Relaxed crystal structures

Li3YBr4Cl2 (C2), relaxed in r2SCAN+rVV10:
{"group": "C2", "cell": {"a": 6.724, "b": 11.518, "c": 6.678, "beta": 110.88}, "sites": [["Li", "2a", 0, 0, 0], ["Li", "2a", 0, 0.3405, 0], ["Li", "2b", 0, 0.4883, 0.5], ["Y", "2a", 0, 0.6778, 0], ["Br", "4c", 0.2471, 0.5019, 0.258], ["Br", "4c", 0.2466, 0.1671, 0.2495], ["Cl", "4c", 0.2522, 0.8452, 0.2224]]}

LiLaTi2O6 (R3), relaxed in r2SCAN+rVV10:
{"group": "R3", "cell": {"a": 5.389, "c": 13.45}, "sites": [["Li", "3a", 0, 0, 0.29], ["La", "3a", 0, 0, 0.7536], ["Ti", "3a", 0, 0, -0.0004], ["Ti", "3a", 0, 0, 0.5048], ["O", "9b", 0.1129, 0.3408, 0.0713], ["O", "9b", 0.6656, 0.9128, 0.5744]]}

LiAgTa2O6 (R3), relaxed in r2SCAN+rVV10:
{"group": "R3", "cell": {"a": 5.348, "c": 13.809}, "sites": [["Li", "3a", 0, 0, 0.285], ["Ag", "3a", 0, 0, 0.7467], ["Ta", "3a", 0, 0, -0.0052], ["Ta", "3a", 0, 0, 0.5006], ["O", "9b", 0.1018, 0.3429, 0.0687], ["O", "9b", 0.6656, 0.9411, 0.5719]]}

KLi3Nb4O12 (R3), relaxed in r2SCAN+rVV10:
{"group": "R3", "cell": {"a": 10.758, "c": 6.599}, "sites": [["K", "3a", 0, 0, 0.005], ["Li", "9b", 0.0072, 0.5217, 0.0267], ["Nb", "3a", 0, 0, 0.5185], ["Nb", "9b", 0.3328, 0.1593, 0.1859], ["O", "9b", 0.1628, 0.0248, 0.3219], ["O", "9b", 0.8346, 0.971, 0.6646], ["O", "9b", 0.0361, 0.7688, 0.0658], ["O", "9b", 0.9619, 0.2246, 0.9219]]}

KLi3Ta4O12 (Im-3), relaxed in r2SCAN+rVV10:
{"group": "Im-3", "cell": {"a": 7.588}, "sites": [["K", "2a", 0, 0, 0], ["Li", "6b", 0, 0.5, 0.5], ["Ta", "8c", 0.25, 0.25, 0.25], ["O", "24g", 0, 0.1922, 0.3004]]}

Li3AgNb4O12 (R3), relaxed in r2SCAN+rVV10:
{"group": "R3", "cell": {"a": 10.702, "c": 6.556}, "sites": [["Ag", "3a", 0, 0, 0.012], ["Li", "9b", 0.0092, 0.5234, 0.0327], ["Nb", "3a", 0, 0, 0.5269], ["Nb", "9b", 0.3334, 0.1599, 0.1929], ["O", "9b", 0.1616, 0.0229, 0.3272], ["O", "9b", 0.8333, 0.9726, 0.6701], ["O", "9b", 0.0378, 0.7689, 0.0774], ["O", "9b", 0.9606, 0.2233, 0.9267]]}

NaLi3Ta4O12 (Im-3), relaxed in r2SCAN+rVV10:
{"group": "Im-3", "cell": {"a": 7.537}, "sites": [["Na", "2a", 0, 0, 0], ["Li", "6b", 0, 0.5, 0.5], ["Ta", "8c", 0.25, 0.25, 0.25], ["O", "24g", 0, 0.188, 0.3003]]}

NaLiTa2O6 (P42/nmc), relaxed in r2SCAN:
{"group": "P4_2/nmc", "origin": 2, "cell": {"a": 7.61, "c": 7.599}, "sites": [["Na", "4d", 0.25, 0.25, 0.2269], ["Li", "2a", 0.75, 0.25, 0.75], ["Li", "2b", 0.75, 0.25, 0.25], ["Ta", "8e", 0, 0, 0], ["O", "8f", 0.0536, 0.9464, 0.25], ["O", "8g", 0.25, 0.0545, 0.9625], ["O", "8g", 0.25, 0.5455, 0.5646]]}

KLiTa2O6 (P4mm), relaxed in r2SCAN:
{"group": "P4mm", "cell": {"a": 5.61, "c": 4.003}, "sites": [["K", "1a", 0, 0, 0], ["Li", "1b", 0.5, 0.5, 0.3313], ["Ta", "2c", 0.5, 0, 0.5171], ["O", "2c", 0.5, 0, 0.9819], ["O", "4d", 0.2543, 0.2543, 0.4734]]}

KLiNb2O6 (P4mm), relaxed in r2SCAN+rVV10:
{"group": "P4mm", "cell": {"a": 5.58, "c": 4.082}, "sites": [["K", "1a", 0, 0, 0], ["Li", "1b", 0.5, 0.5, 0.3129], ["Nb", "2c", 0.5, 0, 0.5229], ["O", "2c", 0.5, 0, 0.9666], ["O", "4d", 0.2542, 0.2542, 0.4601]]}

LiAgNb2O6 (Cc), relaxed in r2SCAN+rVV10:
{"group": "Cc", "cell": {"a": 10.84, "b": 10.834, "c": 7.685, "beta": 89.95}, "sites": [["Ag", "4a", 0.006, 0.0026, 0.024], ["Ag", "4a", 0.506, -0.002, 0.9824], ["Li", "4a", 0.2601, 0.2506, 0.0489], ["Li", "4a", 0.266, 0.2481, 0.5077], ["Nb", "4a", 0.2609, 0.0008, 0.27], ["Nb", "4a", 0.7611, 0.0102, 0.2677], ["Nb", "4a", 0.0089, 0.2529, 0.2728], ["Nb", "4a", 0.0174, 0.7535, 0.2646], ["O", "4a", 0.2542, 0.0548, 0.0002], ["O", "4a", 0.753, 0.9453, 0.0031], ["O", "4a", 0.0581, 0.2502, 0.0009], ["O", "4a", 0.9492, 0.7489, 0.0022], ["O", "4a", 0.1514, 0.851, 0.1847], ["O", "4a", 0.8559, 0.1465, 0.1886], ["O", "4a", 0.1037, 0.901, 0.7846], ["O", "4a", 0.8991, 0.1054, 0.7911], ["O", "4a", 0.3533, 0.1479, 0.3093], ["O", "4a", 0.1529, 0.3486, 0.3122], ["O", "4a", 0.3998, 0.1055, 0.7057], ["O", "4a", 0.1035, 0.4017, 0.713]]}

LiAgNb2O6 (R-3), relaxed in r2SCAN+rVV10:
{"group": "R-3", "cell": {"a": 5.265, "c": 30.415}, "sites": [["Li", "6c", 0, 0, 0.6787], ["Ag", "6c", 0, 0, 0.1796], ["Nb", "6c", 0, 0, 0.067], ["Nb", "6c", 0, 0, 0.4199], ["O", "18f", 0.6529, 0.6971, 0.0409], ["O", "18f", 0.6816, 0.9543, 0.1137]]}
